Relaxed structures: I4/mcm Ir3Si(001) on P63/mmc Tb(10-10)

3 cells of Ir3Si(001) on 4 of Tb(10-10), with [110] along [1-210]; the film is strained by +1.6% and −1.6% in the plane and +0.1% along its normal. The learned potential PET-MAD placed the film on the substrate, for up to three pairs of terminations. DFT then relaxed up to 6 Å on each side of the interface, with the rest of the substrate held and the rest of the film rigid, and the same atoms of each slab alone.

The interface (54 Ir, 18 Si and 32 Tb atoms), relaxed in r2SCAN+rVV10:
104
Lattice="-7.2722 0 0 -3.6361 -11.2644 0 0 0 35.84" pbc="T T F"
Tb -9.105 -7.041 6.751
Tb -5.469 -7.041 6.751
Tb -5.469 -1.409 6.751
Tb -1.833 -1.409 6.751
Tb -7.287 -9.861 7.838
Tb -3.651 -9.861 7.838
Tb -7.287 -4.229 7.838
Tb -3.651 -4.229 7.838
Tb -7.28 -7.042 9.81
Tb -3.643 -7.042 9.81
Tb -7.28 -1.41 9.81
Tb -3.643 -1.41 9.81
Tb -9.093 -9.859 10.884
Tb -5.457 -9.859 10.884
Tb -5.457 -4.227 10.884
Tb -1.821 -4.227 10.884
Tb -5.452 -7.056 12.994
Tb -9.092 -7.048 13.008
Tb -5.487 -1.389 13.097
Tb -1.842 -1.407 13.062
Tb -7.218 -4.247 13.89
Tb -3.675 -4.19 13.878
Tb -7.261 -9.861 14.012
Tb -3.631 -9.924 14.028
Tb -3.655 -7.294 16.164
Tb -3.83 -1.07 16.305
Tb -7.17 -7.292 16.401
Tb -7.466 -1.201 16.404
Tb -1.784 -4.386 16.683
Tb -5.415 -4.219 16.945
Tb -9.11 -9.694 18.13
Ir -3.361 -2.943 18.333
Ir -9.197 -6.777 18.381
Ir -5.21 -6.728 18.421
Tb -5.447 -9.809 18.518
Ir -7.471 -3.127 18.563
Si -7.251 -5.395 18.967
Si -3.51 -5.091 19.146
Ir -7.038 -0.407 19.155
Ir -3.84 -0.354 19.151
Si -5.413 -2.209 19.255
Si -1.794 -1.47 19.311
Si -7.28 -7.789 19.592
Si -3.577 -7.839 19.777
Ir -1.826 -4.587 20.866
Ir -7.757 -9.691 21.071
Ir -3.177 -9.741 21.096
Ir -5.465 -11.102 21.173
Ir -5.474 -8.337 21.182
Ir -6.815 -5.946 21.236
Ir -5.476 -3.6 21.227
Ir -3.18 -2.236 21.203
Ir -9.08 -7.287 21.291
Ir -4.148 -5.939 21.27
Ir -7.754 -2.23 21.287
Ir -5.454 -0.792 21.289
Si -9.096 -5.806 23.146
Si -9.095 -9.769 23.152
Si -5.454 -9.714 23.181
Ir -7.278 -7.929 23.205
Ir -3.632 -7.931 23.197
Ir -7.278 -4.165 23.194
Ir -3.618 -4.133 23.177
Si -1.861 -2.251 23.225
Si -5.458 -2.199 23.212
Ir -3.612 -0.358 23.19
Ir -7.283 -0.349 23.206
Si -5.491 -6.029 23.274
Ir -9.088 -11.186 25.185
Ir -6.811 -9.774 25.194
Ir -4.085 -9.772 25.191
Ir -9.085 -8.364 25.188
Ir -5.452 -7.431 25.185
Ir -7.721 -6.017 25.191
Ir -3.175 -6.02 25.194
Ir -5.449 -4.609 25.188
Ir -1.816 -3.676 25.185
Ir -6.811 -2.265 25.194
Ir -4.085 -2.263 25.191
Ir -1.813 -0.854 25.188
Si -9.075 -9.776 27.113
Si -5.439 -6.021 27.113
Si -1.803 -2.267 27.113
Si -5.441 -9.775 27.174
Ir -7.269 -7.898 27.155
Ir -3.634 -7.896 27.155
Si -9.077 -6.02 27.174
Ir -7.27 -4.141 27.155
Ir -3.633 -4.144 27.155
Si -5.441 -2.265 27.174
Ir -7.269 -0.389 27.155
Ir -3.634 -0.386 27.155
Ir -10.409 -9.776 29.047
Ir -6.773 -6.021 29.047
Ir -3.137 -2.266 29.047
Ir -5.451 -11.139 29.098
Ir -7.762 -9.776 29.06
Ir -5.451 -8.411 29.096
Ir -9.087 -7.384 29.098
Ir -4.126 -6.021 29.06
Ir -1.815 -4.656 29.096
Ir -5.451 -3.629 29.098
Ir -7.762 -2.266 29.06
Ir -5.451 -0.901 29.096

The strained slab of I4/mcm Ir3Si(001) alone (54 Ir and 18 Si atoms), relaxed in r2SCAN+rVV10:
72
Lattice="-7.2722 0 0 -3.6361 -11.2644 0 0 0 23.04" pbc="T T F"
Si -9.086 -9.709 6.59
Si -5.457 -9.299 6.555
Si -9.086 -5.858 6.599
Ir -6.993 -4.386 6.623
Ir -3.912 -4.389 6.619
Si -5.439 -2.386 6.599
Si -1.808 -1.567 6.618
Ir -6.901 -0.467 6.593
Ir -3.984 -0.46 6.594
Ir -7.419 -7.772 6.669
Ir -3.489 -7.771 6.672
Si -5.45 -6.209 6.668
Ir -5.447 -11.082 8.313
Ir -1.809 -4.545 8.533
Ir -7.731 -9.728 8.617
Ir -3.164 -9.73 8.614
Ir -7.736 -2.234 8.562
Ir -3.164 -2.24 8.558
Ir -5.448 -8.312 8.67
Ir -9.088 -7.348 8.734
Ir -6.812 -5.997 8.747
Ir -4.085 -5.994 8.749
Ir -5.452 -3.62 8.712
Ir -5.445 -0.842 8.776
Si -5.45 -9.786 10.582
Si -9.087 -9.73 10.623
Ir -7.266 -7.875 10.634
Ir -3.632 -7.873 10.637
Si -9.085 -5.882 10.611
Ir -7.301 -4.071 10.61
Ir -3.593 -4.069 10.605
Si -1.816 -2.209 10.594
Ir -7.339 -0.318 10.571
Ir -3.56 -0.313 10.577
Si -5.45 -5.977 10.689
Si -5.45 -2.254 10.671
Ir -9.087 -11.136 12.608
Ir -6.811 -9.725 12.618
Ir -4.084 -9.723 12.614
Ir -9.085 -8.314 12.611
Ir -5.451 -7.381 12.608
Ir -7.72 -5.968 12.614
Ir -3.175 -5.97 12.618
Ir -5.449 -4.559 12.611
Ir -1.815 -3.626 12.608
Ir -6.811 -2.215 12.618
Ir -4.084 -2.213 12.614
Ir -1.812 -0.804 12.611
Si -9.075 -9.726 14.537
Si -5.438 -5.972 14.537
Si -1.802 -2.217 14.537
Si -5.441 -9.725 14.598
Ir -7.269 -7.849 14.578
Ir -3.634 -7.846 14.579
Si -9.077 -5.97 14.598
Ir -7.27 -4.091 14.579
Ir -3.633 -4.094 14.578
Si -5.441 -2.215 14.598
Ir -7.269 -0.339 14.578
Ir -3.634 -0.337 14.579
Ir -5.451 -11.089 16.522
Ir -10.409 -9.726 16.471
Ir -7.762 -9.726 16.484
Ir -5.451 -8.361 16.52
Ir -9.087 -7.334 16.522
Ir -6.773 -5.971 16.471
Ir -4.126 -5.971 16.484
Ir -1.815 -4.606 16.52
Ir -5.451 -3.579 16.522
Ir -7.762 -2.216 16.484
Ir -3.137 -2.216 16.471
Ir -5.451 -0.852 16.52

The interface (54 Ir, 18 Si and 32 Tb atoms), relaxed in r2SCAN+rVV10:
104
Lattice="-7.2722 0 0 -3.6361 -11.2644 0 0 0 35.84" pbc="T T F"
Tb -9.105 -7.041 6.789
Tb -5.469 -7.041 6.789
Tb -5.469 -1.409 6.789
Tb -1.833 -1.409 6.789
Tb -7.287 -9.861 7.876
Tb -3.651 -9.861 7.876
Tb -7.287 -4.229 7.876
Tb -3.651 -4.229 7.876
Tb -7.28 -7.042 9.848
Tb -3.643 -7.042 9.848
Tb -7.28 -1.41 9.848
Tb -3.643 -1.41 9.848
Tb -9.093 -9.859 10.922
Tb -5.457 -9.859 10.922
Tb -5.457 -4.227 10.922
Tb -1.821 -4.227 10.922
Tb -9.123 -7.075 13.143
Tb -5.429 -1.414 13.085
Tb -1.808 -1.395 13.11
Tb -5.487 -7.003 13.151
Tb -7.269 -9.874 13.931
Tb -3.679 -9.869 13.878
Tb -7.339 -4.193 13.882
Tb -3.601 -4.184 13.925
Tb -7.018 -1.351 16.314
Tb -3.709 -6.981 16.55
Tb -7.335 -6.985 16.61
Tb -5.464 -4.269 16.609
Tb -3.459 -1.312 16.645
Tb -9.12 -9.668 16.687
Tb -5.378 -9.726 16.834
Tb -1.762 -4.216 16.883
Ir -9.339 -6.565 18.811
Ir -5.794 -2.769 18.772
Ir -0.883 -1.47 18.774
Ir -5.783 -0.118 18.785
Ir -5.695 -7.611 18.855
Ir -7.059 -5.175 18.929
Ir -4.357 -5.188 18.927
Ir -7.978 -8.974 19.012
Ir -3.435 -8.989 18.961
Ir -5.773 -10.426 19.287
Ir -3.512 -1.469 19.327
Ir -2.126 -3.797 19.383
Ir -3.926 -7.101 20.923
Ir -7.522 -7.046 20.924
Si -5.729 -1.436 20.947
Ir -3.808 -10.906 20.966
Ir -7.708 -10.802 21.049
Si -9.374 -8.978 21.007
Si -5.783 -8.839 21.032
Si -5.725 -5.235 20.986
Ir -4.127 -3.385 21.037
Ir -7.398 -3.243 20.971
Si -1.866 -1.47 21.04
Si -2.136 -5.438 21.054
Ir -9.422 -10.358 23.048
Ir -7.12 -8.958 23.008
Ir -4.42 -8.975 22.983
Ir -9.395 -7.572 22.96
Ir -5.763 -6.597 22.978
Ir -8.055 -5.19 22.994
Ir -3.488 -5.212 23.013
Ir -2.145 -2.842 22.959
Ir -7.116 -1.451 23.014
Ir -4.438 -1.456 22.999
Ir -2.14 -0.071 22.966
Ir -5.786 -3.822 23.059
Ir -7.587 -10.842 24.985
Ir -3.949 -10.843 24.984
Si -9.403 -8.968 24.965
Si -5.766 -8.968 24.998
Ir -7.585 -7.088 24.984
Ir -3.951 -7.088 24.985
Si -5.767 -5.213 24.965
Si -2.13 -5.213 24.998
Ir -7.587 -3.333 24.985
Ir -3.949 -3.333 24.984
Si -5.766 -1.458 24.998
Si -2.131 -1.459 24.965
Ir -3.495 -8.967 26.949
Ir -7.131 -5.212 26.949
Ir -3.495 -1.457 26.949
Ir -5.768 -10.379 26.965
Ir -8.039 -8.966 26.953
Ir -5.767 -7.556 26.963
Ir -9.404 -6.624 26.965
Ir -4.402 -5.211 26.953
Ir -2.131 -3.801 26.963
Ir -5.768 -2.869 26.965
Ir -0.766 -1.456 26.953
Ir -5.767 -0.046 26.963
Ir -7.585 -10.846 28.937
Ir -3.948 -10.843 28.937
Ir -7.584 -7.088 28.937
Ir -3.949 -7.092 28.937
Ir -7.585 -3.337 28.937
Ir -3.948 -3.334 28.937
Si -9.406 -8.969 28.98
Si -5.761 -8.967 28.963
Si -5.77 -5.214 28.98
Si -2.125 -5.213 28.963
Si -5.761 -1.458 28.963
Si -2.134 -1.459 28.98

The strained slab of I4/mcm Ir3Si(001) alone (54 Ir and 18 Si atoms), relaxed in r2SCAN+rVV10:
72
Lattice="-7.2722 0 0 -3.6361 -11.2644 0 0 0 23.04" pbc="T T F"
Ir -5.795 -10.292 6.55
Ir -2.159 -6.537 6.55
Ir -5.795 -2.782 6.55
Ir -3.455 -8.965 6.597
Ir -8.086 -8.918 6.596
Ir -5.745 -7.591 6.553
Ir -7.091 -5.21 6.597
Ir -4.45 -5.163 6.596
Ir -2.109 -3.836 6.553
Ir -3.455 -1.455 6.597
Ir -0.814 -1.408 6.596
Ir -5.745 -0.081 6.553
Ir -7.587 -10.815 8.503
Ir -3.954 -10.816 8.5
Si -9.406 -8.936 8.529
Si -5.771 -8.943 8.477
Ir -7.59 -7.061 8.5
Ir -3.951 -7.061 8.503
Si -5.77 -5.182 8.529
Si -2.135 -5.189 8.477
Ir -7.587 -3.306 8.503
Ir -3.954 -3.306 8.5
Si -5.771 -1.434 8.477
Si -2.134 -1.427 8.529
Ir -9.412 -10.326 10.481
Ir -7.114 -8.94 10.475
Ir -4.427 -8.935 10.474
Ir -9.402 -7.55 10.484
Ir -5.776 -6.571 10.481
Ir -8.063 -5.18 10.474
Ir -3.478 -5.186 10.475
Ir -5.765 -3.795 10.484
Ir -2.14 -2.817 10.481
Ir -7.114 -1.431 10.475
Ir -4.427 -1.425 10.474
Ir -2.129 -0.04 10.484
Ir -7.59 -10.814 12.474
Ir -3.952 -10.814 12.474
Si -9.406 -8.94 12.455
Si -5.769 -8.94 12.487
Ir -7.588 -7.06 12.474
Ir -3.954 -7.06 12.474
Si -5.77 -5.185 12.455
Si -2.133 -5.185 12.487
Ir -7.59 -3.305 12.474
Ir -3.952 -3.305 12.474
Si -5.769 -1.43 12.487
Si -2.134 -1.431 12.455
Ir -8.041 -8.938 14.442
Ir -3.498 -8.939 14.439
Ir -7.134 -5.184 14.439
Ir -4.405 -5.183 14.442
Ir -3.498 -1.429 14.439
Ir -0.769 -1.428 14.442
Ir -5.771 -10.351 14.454
Ir -5.77 -7.528 14.453
Ir -2.135 -6.596 14.454
Ir -2.134 -3.773 14.453
Ir -5.771 -2.841 14.454
Ir -5.77 -0.018 14.453
Ir -7.588 -10.818 16.427
Ir -3.951 -10.815 16.426
Ir -7.587 -7.06 16.426
Ir -3.952 -7.064 16.427
Ir -7.588 -3.309 16.427
Ir -3.951 -3.305 16.426
Si -9.409 -8.94 16.47
Si -5.764 -8.939 16.452
Si -5.773 -5.186 16.47
Si -2.128 -5.184 16.452
Si -5.764 -1.43 16.452
Si -2.137 -1.431 16.47
